Orthorhombic Ta3W2Mo3 from first principles

The starting structure is a guess, made by putting other elements into another crystal's structure, and relaxing or resizing it with learned potentials.

How was it computed?
VASP relaxed the cell in r2SCAN, with PBE PAW potentials (Mo_sv, Ta_pv, W_sv), a 450 eV cutoff, Gaussian smearing of 0.1 eV. A copy was also relaxed with PBEsol (VASP) and the machine-learned potential SevenNet-0.

Computing times, on virtual CPUs of a shared Intel Xeon server
Method | k-points | One run
r2SCAN (VASP) | 11×11×11 | 2.6 min on 12 CPUs
PBEsol (VASP) | 11×11×11 | 3 min on 6 CPUs
r2SCAN+rVV10 (VASP) | 11×11×11 | 4.2 min on 6 CPUs
SevenNet-0 | n/a | under 1 s on 1 CPU
One run is the wall time to compute the 8-atom cell from scratch, at fixed geometry with those k-points, plus any analysis of its bands, orbitals and charges, which differs between methods.

The density of states is a broadened average over interpolated bands, and can be 20% or more from the value at the Fermi level itself.

What does the calculation predict?
Formation energy (eV/atom): r2SCAN gives −0.175, PBEsol gives −0.172, SevenNet-0 gives −0.253
Volume per atom (Å³): r2SCAN gives 16.49, PBEsol gives 16.16, SevenNet-0 gives 16.75
Bulk modulus (GPa): SevenNet-0 gives 252
Density of states at E_F (states/eV per atom): r2SCAN gives 0.45, PBEsol gives 0.46

It has no band gap in r2SCAN.

What is known of its stability?
At 0 K, SevenNet-0 finds no imaginary vibration in a supercell of 64 atoms.

Where are the atoms?
The crystal is orthorhombic (Immm). Its primitive cell in POSCAR format:
Ta3W2Mo3
1.0
-3.2045 0 0
0 4.5251 0
1.6022 -2.2625 -9.0975
Mo Ta W
3 3 2
Direct
0.5 0.5 0
0.3719 0.8719 0.7437
0.6281 0.1281 0.2563
0 0 0
0.1245 0.6245 0.2489
0.8755 0.3755 0.7511
0.7526 0.7526 0.5051
0.2474 0.2474 0.4949